Relaxed surfaces of HgCdAsI (Pmma)

Miller indices refer to the conventional cell with roughly a = 11.3 Å, b = 4.8 Å, c = 10.6 Å. A slab's termination, or an adsorbate's site, needn't be the most stable one. Unless it was free, the lattice is the bulk crystal's, which may come from another functional.

A (001) slab (8 As, 8 Cd, 8 Hg and 8 I atoms), relaxed in r2SCAN+rVV10:
32
Lattice="4.707 0 0 0 11.1272 0 0 0 34.2817" pbc="T T F"
I 2.354 8.345 7.179
Cd 2.354 6.384 9.232
Cd 2.354 10.307 9.232
As 0 0.28 9.588
Hg 0 2.782 9.625
As 0 5.283 9.588
I 2.354 8.345 11.561
Hg 0 0.002 12.092
Hg 0 5.561 12.092
I 2.354 2.782 12.682
As 0 5.844 14.596
As 0 10.847 14.596
Hg 0 8.345 14.656
Cd 2.354 0.759 14.947
Cd 2.354 4.805 14.947
I 2.354 2.782 17.023
I 2.354 8.345 17.259
Cd 2.354 6.323 19.335
Cd 2.354 10.368 19.335
Hg 0 2.782 19.626
As 0 0.28 19.686
As 0 5.283 19.686
I 2.354 8.345 21.6
Hg 0 5.566 22.189
Hg 0 11.125 22.189
I 2.354 2.782 22.721
As 0 5.844 24.694
Hg 0 8.345 24.657
As 0 10.847 24.694
Cd 2.354 0.82 25.05
Cd 2.354 4.743 25.05
I 2.354 2.782 27.103
